Relaxed structures from a DFT study of Si on As's site next to interstitial H in GaAs (F-43m)

They can include metastable forms, forms that only their symmetry keeps from distorting, and reference structures, such as a clean host or a free molecule. Many lattices were held, and may come from another functional. Learned potentials proposed many of the starting structures, and made any amorphous part.

A supercell with the defect (31 As, 32 Ga, 1 H and 1 Si atoms), relaxed in HSE06:
65
Lattice="0 0 -11.3358 11.3362 0 0 0 -11.3362 0" pbc="T T T"
Ga 2.846 -8.502 -11.324
As 1.416 -9.919 -9.921
As 7.084 -9.918 -9.92
As 4.246 -7.075 -9.924
As 9.914 -7.082 -9.942
As 1.42 -4.239 -9.91
As 7.084 -4.25 -9.922
As 4.25 -1.414 -9.919
As 9.927 -1.429 -9.933
Ga 2.832 -11.332 -8.504
Ga 5.644 -8.498 -8.526
Ga 11.335 -8.482 -8.524
Ga 2.832 -5.667 -8.504
Ga 8.531 -5.649 -8.521
Ga 0.001 -2.823 -8.497
Ga 5.664 -2.838 -8.506
Ga 8.495 -0.038 -8.538
As 9.936 -9.969 -7.139
As 4.25 -9.918 -7.086
As 1.414 -7.08 -7.098
As 7.042 -7.036 -7.129
As 4.248 -4.25 -7.086
As 9.937 -4.246 -7.086
As 1.417 -1.404 -7.079
As 7.083 -1.429 -7.088
Ga 8.247 -8.736 -5.924
Ga 2.816 -8.506 -5.677
Ga 0.009 -5.67 -5.664
Ga 8.498 -2.85 -5.672
Ga 2.833 -2.829 -5.669
Ga 5.633 -0.038 -5.675
Ga 5.65 -5.649 -5.64
Ga 0.002 -0.001 -5.641
H 9.331 -7.973 -4.843
As 4.228 -7.082 -4.256
As 1.427 -4.236 -4.259
As 9.917 -1.431 -4.253
As 7.032 -9.969 -4.234
As 1.416 -9.911 -4.234
As 7.083 -4.246 -4.233
As 4.237 -1.428 -4.243
Si 10.105 -6.912 -4.065
Ga 2.83 -11.335 -2.837
Ga 0.035 -8.471 -2.798
Ga 5.646 -8.482 -2.836
Ga 8.505 -5.67 -2.825
Ga 2.833 -5.649 -2.827
Ga 0.004 -2.837 -2.83
Ga 5.672 -2.823 -2.833
Ga 8.529 -0.002 -2.832
As 4.249 -9.919 -1.418
As 9.936 -9.912 -1.417
As 1.454 -7.071 -1.38
As 7.071 -7.08 -1.419
As 4.26 -4.239 -1.414
As 9.911 -4.236 -1.407
As 1.417 -1.415 -1.417
As 7.091 -1.404 -1.418
Ga 5.666 -11.332 -0.002
Ga 8.493 -8.506 -0.017
Ga 5.666 -5.667 -0.002
Ga 0.007 -5.649 -0.001
Ga 2.833 -2.83 0
Ga 8.501 -2.829 -0.001
Ga 11.334 0.001 -0.004

A supercell with the defect (31 As, 32 Ga, 1 H and 1 Si atoms), relaxed in PBEsol:
65
Lattice="0 0 -11.3358 11.3362 0 0 0 -11.3362 0" pbc="T T T"
Ga 2.854 -8.504 -11.316
As 1.415 -9.92 -9.924
As 7.085 -9.916 -9.917
As 4.256 -7.077 -9.914
As 9.911 -7.075 -9.944
As 1.417 -4.235 -9.911
As 7.079 -4.244 -9.931
As 4.25 -1.412 -9.92
As 9.924 -1.433 -9.941
Ga 2.834 -11.328 -8.504
Ga 5.66 -8.494 -8.51
Ga 11.331 -8.483 -8.532
Ga 2.831 -5.666 -8.509
Ga 8.531 -5.634 -8.525
Ga 0.003 -2.814 -8.499
Ga 5.663 -2.835 -8.507
Ga 8.495 -0.041 -8.54
As 9.93 -9.964 -7.146
As 4.253 -9.916 -7.085
As 1.416 -7.087 -7.108
As 7.052 -7.015 -7.117
As 4.239 -4.243 -7.091
As 9.941 -4.239 -7.087
As 1.414 -1.394 -7.079
As 7.083 -1.43 -7.087
Ga 8.265 -8.705 -5.905
Ga 2.818 -8.504 -5.677
Ga 11.331 -5.693 -5.681
Ga 2.818 -2.833 -5.669
Ga 8.502 -2.845 -5.668
Ga 5.63 -0.041 -5.675
Ga -0.001 -11.323 -5.644
Ga 5.645 -5.634 -5.639
H 9.424 -8.155 -4.746
As 4.226 -7.074 -4.259
As 1.405 -4.249 -4.27
As 9.917 -1.419 -4.253
As 7.024 -9.964 -4.24
As 1.415 -9.901 -4.229
As 7.083 -4.239 -4.229
As 4.229 -1.433 -4.246
Si 10.097 -6.93 -4.074
Ga 8.526 -11.323 -2.835
Ga 0.051 -8.453 -2.783
Ga 5.638 -8.483 -2.839
Ga 8.489 -5.693 -2.839
Ga 2.829 -5.642 -2.832
Ga 5.671 -2.814 -2.832
Ga 11.334 -2.838 -2.836
Ga 2.826 0.001 -2.839
As 4.246 -9.92 -1.419
As 9.941 -9.901 -1.419
As 1.467 -7.063 -1.367
As 7.063 -7.087 -1.418
As 4.258 -4.235 -1.417
As 9.901 -4.249 -1.429
As 1.414 -1.418 -1.42
As 7.091 -1.394 -1.42
Ga 5.666 -11.328 0
Ga 8.493 -8.504 -0.016
Ga 5.661 -5.666 -0.004
Ga 0.003 -5.642 -0.005
Ga 2.832 -2.828 -0.001
Ga 8.501 -2.833 -0.016
Ga 11.331 0.001 -0.008

A supercell with the defect (31 As, 32 Ga, 1 H and 1 Si atoms), relaxed in RPBE:
65
Lattice="0 0 -11.3358 11.3362 0 0 0 -11.3362 0" pbc="T T T"
Ga 5.668 -11.318 -11.333
Ga 2.858 -8.51 -11.312
As 1.411 -9.926 -9.93
As 7.089 -9.908 -9.91
As 4.261 -7.081 -9.909
As 9.912 -7.074 -9.946
As 1.418 -4.229 -9.912
As 7.076 -4.242 -9.93
As 4.248 -1.402 -9.922
As 9.925 -1.439 -9.943
Ga 2.837 -11.317 -8.502
Ga 5.672 -8.483 -8.498
Ga 11.332 -8.485 -8.537
Ga 2.831 -5.664 -8.513
Ga 8.535 -5.628 -8.529
Ga 0.009 -2.808 -8.494
Ga 5.66 -2.826 -8.509
Ga 8.498 -0.04 -8.543
As 9.934 -9.962 -7.146
As 4.26 -9.908 -7.081
As 1.418 -7.09 -7.112
As 7.064 -7.001 -7.106
As 4.239 -4.242 -7.094
As 9.943 -4.237 -7.087
As 1.42 -1.387 -7.074
As 7.083 -1.423 -7.087
Ga 8.27 -8.701 -5.9
Ga 2.817 -8.504 -5.675
Ga 11.318 -5.711 -5.688
Ga 2.813 -2.839 -5.67
Ga 8.496 -2.847 -5.674
Ga 5.627 -0.04 -5.671
Ga 11.333 -11.321 -5.64
Ga 5.641 -5.628 -5.635
H 9.448 -8.193 -4.723
As 4.224 -7.074 -4.258
As 1.396 -4.262 -4.276
As 9.912 -1.424 -4.258
As 7.025 -9.962 -4.236
As 1.41 -9.896 -4.227
As 7.083 -4.237 -4.226
As 4.227 -1.439 -4.245
Si 10.084 -6.949 -4.086
Ga 8.482 -5.711 -2.852
Ga 8.531 -11.321 -2.837
Ga 5.634 -8.484 -2.838
Ga 0.056 -8.437 -2.778
Ga 2.829 -5.637 -2.832
Ga 5.676 -2.808 -2.825
Ga 11.326 -2.849 -2.844
Ga 2.819 -0.003 -2.844
As 4.241 -9.926 -1.423
As 9.944 -9.896 -1.424
As 1.477 -7.057 -1.357
As 7.058 -7.09 -1.416
As 9.894 -4.262 -1.438
As 4.258 -4.229 -1.416
As 1.405 -1.423 -1.429
As 7.096 -1.387 -1.415
Ga 8.494 -8.504 -0.017
Ga 5.657 -5.664 -0.003
Ga 0.002 -5.637 -0.005
Ga 2.83 -2.82 -0.003
Ga 8.5 -2.84 -0.021
Ga 11.326 -0.004 -0.015

A supercell with the defect (31 As, 32 Ga, 1 H and 1 Si atoms), relaxed in r2SCAN:
65
Lattice="0 0 -11.3358 11.3362 0 0 0 -11.3362 0" pbc="T T T"
Ga 2.849 -8.503 -11.321
Ga 8.507 -2.827 -11.333
As 1.415 -9.918 -9.921
As 7.081 -9.917 -9.92
As 4.247 -7.072 -9.923
As 9.915 -7.083 -9.941
As 1.419 -4.239 -9.912
As 7.084 -4.249 -9.924
As 4.251 -1.411 -9.919
As 9.926 -1.423 -9.928
Ga 2.829 -11.33 -8.504
Ga 5.645 -8.493 -8.525
Ga 11.333 -8.481 -8.523
Ga 2.828 -5.665 -8.504
Ga 8.528 -5.648 -8.522
Ga 5.662 -2.838 -8.508
Ga 11.334 -2.823 -8.498
Ga 8.491 -0.033 -8.534
As 9.937 -9.97 -7.135
As 4.25 -9.917 -7.088
As 1.415 -7.081 -7.096
As 7.045 -7.037 -7.125
As 4.246 -4.249 -7.086
As 9.938 -4.25 -7.085
As 1.419 -1.41 -7.08
As 7.082 -1.43 -7.088
Ga 8.247 -8.738 -5.923
Ga 2.816 -8.507 -5.678
Ga 0.011 -5.67 -5.659
Ga 8.497 -2.852 -5.673
Ga 2.837 -2.826 -5.663
Ga 5.636 -0.032 -5.679
Ga 5.648 -5.648 -5.642
Ga 0.004 -0.01 -5.644
H 9.318 -7.958 -4.854
As 4.229 -7.083 -4.255
As 1.43 -4.237 -4.256
As 9.918 -1.435 -4.252
As 7.035 -9.97 -4.233
As 1.415 -9.914 -4.238
As 7.085 -4.25 -4.232
As 4.242 -1.423 -4.244
Si 10.106 -6.911 -4.065
Ga 2.829 -11.332 -2.839
Ga 0.029 -8.475 -2.805
Ga 5.647 -8.481 -2.837
Ga 2.831 -5.652 -2.823
Ga 8.51 -5.671 -2.823
Ga 0.007 -2.839 -2.827
Ga 5.672 -2.823 -2.836
Ga 8.526 -0.009 -2.83
As 4.249 -9.918 -1.419
As 9.933 -9.914 -1.419
As 1.453 -7.081 -1.381
As 7.074 -7.081 -1.419
As 4.258 -4.239 -1.414
As 9.913 -4.237 -1.404
As 1.418 -1.412 -1.416
As 7.09 -1.41 -1.414
Ga 5.665 -11.33 -0.005
Ga 11.331 -11.332 -0.005
Ga 8.492 -8.507 -0.018
Ga 0.011 -5.652 -0.003
Ga 5.666 -5.665 -0.006
Ga 2.834 -2.826 0
